Relaxed structures: Fm-3m Li2O(111) on Fd-3m ZnAl2O4(111)

6 cells of Li2O(111) on 2 of ZnAl2O4(111), with [1-21] along [1-10]; the film is strained by +2.0% and +2.0% in the plane and −0.8% along its normal. The learned potential PET-MAD placed the film on the substrate, for up to three pairs of terminations. DFT then relaxed up to 6 Å on each side of the interface, with the rest of the substrate held and the rest of the film rigid, and the same atoms of each slab alone.

The interface (32 Al, 84 Li, 106 O and 16 Zn atoms), relaxed in r2SCAN+rVV10:
238
Lattice="-2.85 4.9364 0 -8.5501 -4.9364 0 0 0 50.4" pbc="T T F"
Al -5.715 3.277 7.117
Zn -5.801 -3.349 7.701
Zn -2.774 1.69 7.77
O -2.883 -0.165 7.966
O -7 2.537 7.984
O -4.432 2.521 7.973
O -9.844 -2.392 8.189
O -7.229 -2.381 8.158
O -8.526 -0.133 8.161
O -0.029 -0.017 8.249
O -5.674 0.014 8.26
Al -8.518 -3.272 9.084
Al -9.942 -0.804 9.083
Al -7.149 -0.836 9.07
Al -4.36 -0.798 9.229
Al -1.331 -0.769 9.246
Al -5.722 1.559 9.231
O -2.847 -1.644 10.053
O -8.536 -1.638 10.151
O -7.304 -4.216 10.311
O -5.671 -1.467 10.334
O -1.295 0.715 10.331
O -6.956 0.76 10.337
O -4.398 0.752 10.306
O -2.877 3.458 10.332
Zn -5.745 -3.315 10.937
Zn -2.809 1.67 10.977
Al -8.531 -4.925 11.514
Al -5.725 -0.014 11.535
Zn -8.555 -1.647 12.051
Zn -2.846 -1.642 12.069
O -8.55 -3.478 12.763
O -10.137 -0.729 12.763
O -6.963 -0.729 12.763
O -4.437 -0.729 12.763
O -1.263 -0.729 12.763
O -5.7 1.459 12.763
O -5.7 -3.291 12.896
O -2.85 1.645 12.896
Al -7.125 -4.114 13.861
Al -5.7 -1.646 13.861
Al -7.125 0.823 13.861
Al -4.275 0.823 13.861
Al -1.425 0.823 13.861
Al -2.85 3.291 13.861
O -5.7 0 14.826
O 0 0 14.826
O -6.963 -2.562 14.958
O -4.437 -2.562 14.958
O -8.55 0.187 14.958
O -2.85 0.187 14.958
O -4.113 2.375 14.958
O -1.587 2.375 14.958
Zn -8.55 -1.645 15.606
Zn -2.85 -1.646 15.606
Al -5.7 -3.291 16.188
Al -2.85 1.645 16.188
Zn -5.7 0 16.77
Zn 0 0 16.77
O -6.963 -4.02 17.418
O -5.7 -1.833 17.418
O -7.287 0.916 17.418
O -4.113 0.916 17.418
O -1.587 0.916 17.418
O -2.85 3.104 17.418
O -8.55 -1.645 17.55
O -2.85 -1.646 17.55
Al -7.125 -2.468 18.515
Al -4.275 -2.468 18.515
Al -8.55 0 18.515
Al -2.85 0 18.515
Al -4.275 2.468 18.515
Al -1.425 2.468 18.515
O -5.7 -3.291 19.48
O -2.85 1.645 19.48
O -8.55 -3.104 19.612
O -9.813 -0.916 19.612
O -7.287 -0.916 19.612
O -4.113 -0.916 19.612
O -1.587 -0.916 19.612
O -5.7 1.833 19.612
Zn -11.396 0.001 20.27
Zn -5.705 -0.002 20.266
Al -8.559 -1.656 20.838
Al -2.844 -1.631 20.831
Zn -8.573 1.621 21.414
Zn -2.836 1.663 21.428
O -7.268 -2.369 22.045
O -8.534 -0.194 22.037
O -9.802 -2.385 22.06
O -4.143 -2.373 22.065
O -2.87 -0.176 22.067
O -4.449 2.564 22.055
O -2.844 4.916 22.209
O -5.704 0.014 22.266
Al -7.167 -0.846 23.119
Al -5.718 1.704 23.126
Al -8.531 -3.308 23.202
Al -9.98 -0.843 23.197
Al -4.244 -0.829 23.156
Al -1.404 -0.81 23.199
O -8.529 -1.661 24.101
O -2.886 -1.638 24.129
O -1.279 0.723 24.237
O -10.017 0.758 24.167
O -4.443 0.847 24.335
O -2.871 3.408 24.277
O -5.668 -1.445 24.363
O -7.041 0.722 24.36
Zn -2.717 1.641 24.981
Zn -5.843 -3.284 25.145
Li -8.422 -4.824 25.339
Al -5.698 0.076 25.306
Li -4.807 2.843 25.596
Li -8.217 -0.943 25.661
Li -4.435 -1.697 26.562
Li -10.337 -1.651 26.723
Li -1.757 0.031 26.702
O -5.488 -3.162 27.038
O -5.542 -0.083 27
O -2.695 1.648 26.995
O -2.72 -1.556 27.164
O -8.559 -1.538 27.246
O -2.795 4.809 27.17
Li -6.707 -1.687 27.624
Li -9.004 -3.286 27.66
Li -9.361 0.171 27.657
Li -3.732 0.165 27.682
Li -6.452 1.559 27.674
Li -3.756 3.173 27.779
Li -8.401 1.711 29.012
Li -2.61 1.654 29.016
Li -5.623 3.328 29.042
Li -8.488 -1.551 29.08
Li -11.269 -0.051 29.054
Li -5.593 -0.051 29.06
O -9.359 -3.287 29.69
O -6.518 -1.619 29.671
O -3.687 0.028 29.656
O -9.378 0.068 29.703
O -6.516 1.641 29.652
O -3.666 3.268 29.703
Li -7.475 -3.269 30.313
Li -4.628 -1.637 30.343
Li -7.488 0.038 30.328
Li -1.761 0.007 30.333
Li -4.606 1.659 30.306
Li -10.329 -1.635 30.355
Li -9.372 -3.274 31.635
Li -6.522 -1.629 31.635
Li -9.372 0.017 31.635
Li -3.672 0.017 31.635
Li -6.522 1.662 31.635
Li -3.672 3.308 31.635
O -7.472 -3.274 32.289
O -10.322 -1.629 32.289
O -4.622 -1.629 32.289
O -7.472 0.017 32.289
O -1.772 0.017 32.289
O -4.622 1.662 32.289
Li -8.422 -1.629 32.943
Li -11.272 0.017 32.943
Li -5.572 0.017 32.943
Li -8.422 1.662 32.943
Li -2.722 1.662 32.943
Li -5.572 3.308 32.943
Li -7.472 -3.274 34.251
Li -10.322 -1.629 34.251
Li -4.622 -1.629 34.251
Li -7.472 0.017 34.251
Li -1.772 0.017 34.251
Li -4.622 1.662 34.251
O -8.422 -1.629 34.905
O -11.272 0.017 34.905
O -5.572 0.017 34.905
O -8.422 1.662 34.905
O -2.722 1.662 34.905
O -5.572 3.308 34.905
Li -9.372 -3.274 35.559
Li -6.522 -1.629 35.559
Li -9.372 0.017 35.559
Li -3.672 0.017 35.559
Li -6.522 1.662 35.559
Li -3.672 3.308 35.559
Li -8.422 -1.629 36.867
Li -11.272 0.017 36.867
Li -5.572 0.017 36.867
Li -8.422 1.662 36.867
Li -2.722 1.662 36.867
Li -5.572 3.308 36.867
O -9.372 -3.274 37.52
O -6.522 -1.629 37.52
O -9.372 0.017 37.52
O -3.672 0.017 37.52
O -6.522 1.662 37.52
O -3.672 3.308 37.52
Li -7.472 -3.274 38.174
Li -10.322 -1.629 38.174
Li -4.622 -1.629 38.174
Li -7.472 0.017 38.174
Li -1.772 0.017 38.174
Li -4.622 1.662 38.174
Li -9.371 -3.275 39.47
Li -6.521 -1.63 39.47
Li -9.371 0.016 39.47
Li -3.671 0.016 39.47
Li -6.521 1.661 39.47
Li -3.671 3.307 39.47
O -7.468 -3.274 40.112
O -10.318 -1.629 40.112
O -4.618 -1.629 40.112
O -7.468 0.017 40.112
O -1.768 0.017 40.112
O -4.618 1.662 40.112
Li -8.424 -1.63 40.759
Li -11.274 0.015 40.759
Li -5.574 0.015 40.759
Li -8.424 1.661 40.759
Li -2.724 1.661 40.759
Li -5.574 3.306 40.759
Li -7.47 -3.272 42.06
Li -10.32 -1.627 42.06
Li -4.62 -1.627 42.06
Li -7.47 0.019 42.06
Li -1.77 0.019 42.06
Li -4.62 1.664 42.06
O -8.421 -1.63 42.711
O -11.271 0.016 42.711
O -5.571 0.016 42.711
O -8.421 1.661 42.711
O -2.721 1.661 42.711
O -5.571 3.307 42.711
Li -9.374 -3.275 43.323
Li -6.524 -1.629 43.323
Li -9.374 0.016 43.323
Li -3.674 0.016 43.323
Li -6.524 1.661 43.323
Li -3.674 3.307 43.323

The strained slab of Fm-3m Li2O(111) alone (84 Li and 42 O atoms), relaxed in r2SCAN+rVV10:
126
Lattice="-2.85 4.9364 0 -8.5501 -4.9364 0 0 0 30.24" pbc="T T F"
Li -7.476 -3.273 6.702
Li -10.325 -1.628 6.702
Li -4.625 -1.628 6.702
Li -7.476 0.018 6.702
Li -1.775 0.018 6.702
Li -4.625 1.663 6.702
O -8.425 -1.627 7.314
O -11.275 0.018 7.314
O -5.575 0.018 7.314
O -8.425 1.663 7.314
O -2.725 1.663 7.314
O -5.575 3.309 7.314
Li -9.376 -3.273 7.966
Li -6.526 -1.627 7.966
Li -9.376 0.018 7.966
Li -3.676 0.018 7.966
Li -6.526 1.664 7.966
Li -3.676 3.309 7.966
Li -8.426 -1.626 9.265
Li -11.276 0.02 9.265
Li -5.576 0.02 9.265
Li -8.426 1.665 9.265
Li -2.726 1.665 9.265
Li -5.576 3.311 9.265
O -9.375 -3.27 9.913
O -6.525 -1.625 9.913
O -9.375 0.021 9.913
O -3.675 0.021 9.913
O -6.525 1.666 9.913
O -3.675 3.312 9.913
Li -7.477 -3.271 10.556
Li -10.327 -1.625 10.556
Li -4.627 -1.625 10.556
Li -7.477 0.02 10.556
Li -1.777 0.02 10.556
Li -4.627 1.666 10.556
Li -9.377 -3.269 11.85
Li -6.527 -1.624 11.85
Li -9.377 0.022 11.85
Li -3.677 0.022 11.85
Li -6.527 1.667 11.85
Li -3.677 3.313 11.85
O -7.477 -3.269 12.504
O -10.327 -1.624 12.504
O -4.627 -1.624 12.504
O -7.477 0.022 12.504
O -1.777 0.022 12.504
O -4.627 1.667 12.504
Li -8.427 -1.624 13.158
Li -11.277 0.022 13.158
Li -5.577 0.022 13.158
Li -8.427 1.667 13.158
Li -2.727 1.667 13.158
Li -5.577 3.313 13.158
Li -7.477 -3.269 14.466
Li -10.327 -1.624 14.466
Li -4.627 -1.624 14.466
Li -7.477 0.022 14.466
Li -1.777 0.022 14.466
Li -4.627 1.667 14.466
O -8.427 -1.624 15.12
O -11.277 0.022 15.12
O -5.577 0.022 15.12
O -8.427 1.667 15.12
O -2.727 1.667 15.12
O -5.577 3.313 15.12
Li -9.377 -3.269 15.774
Li -6.527 -1.624 15.774
Li -9.377 0.022 15.774
Li -3.677 0.022 15.774
Li -6.527 1.667 15.774
Li -3.677 3.313 15.774
Li -8.427 -1.624 17.081
Li -11.277 0.022 17.081
Li -5.577 0.022 17.081
Li -8.427 1.667 17.081
Li -2.727 1.667 17.081
Li -5.577 3.313 17.081
O -9.377 -3.269 17.735
O -6.527 -1.624 17.735
O -9.377 0.022 17.735
O -3.677 0.022 17.735
O -6.527 1.667 17.735
O -3.677 3.313 17.735
Li -7.477 -3.269 18.389
Li -10.327 -1.624 18.389
Li -4.627 -1.624 18.389
Li -7.477 0.022 18.389
Li -1.777 0.022 18.389
Li -4.627 1.667 18.389
Li -9.376 -3.27 19.685
Li -6.526 -1.625 19.685
Li -9.376 0.021 19.685
Li -3.676 0.021 19.685
Li -6.526 1.666 19.685
Li -3.676 3.312 19.685
O -7.472 -3.269 20.327
O -10.322 -1.624 20.327
O -4.622 -1.624 20.327
O -7.472 0.022 20.327
O -1.772 0.022 20.327
O -4.622 1.667 20.327
Li -8.428 -1.625 20.974
Li -11.278 0.02 20.974
Li -5.578 0.02 20.974
Li -8.428 1.665 20.974
Li -2.728 1.666 20.974
Li -5.578 3.311 20.974
Li -7.474 -3.267 22.275
Li -10.324 -1.622 22.275
Li -4.624 -1.622 22.275
Li -7.474 0.024 22.275
Li -1.774 0.024 22.275
Li -4.624 1.669 22.275
O -8.426 -1.625 22.926
O -11.276 0.021 22.926
O -5.576 0.021 22.926
O -8.426 1.666 22.926
O -2.726 1.666 22.926
O -5.576 3.312 22.926
Li -9.379 -3.27 23.538
Li -6.529 -1.624 23.538
Li -9.379 0.021 23.538
Li -3.679 0.021 23.538
Li -6.529 1.666 23.538
Li -3.679 3.312 23.538
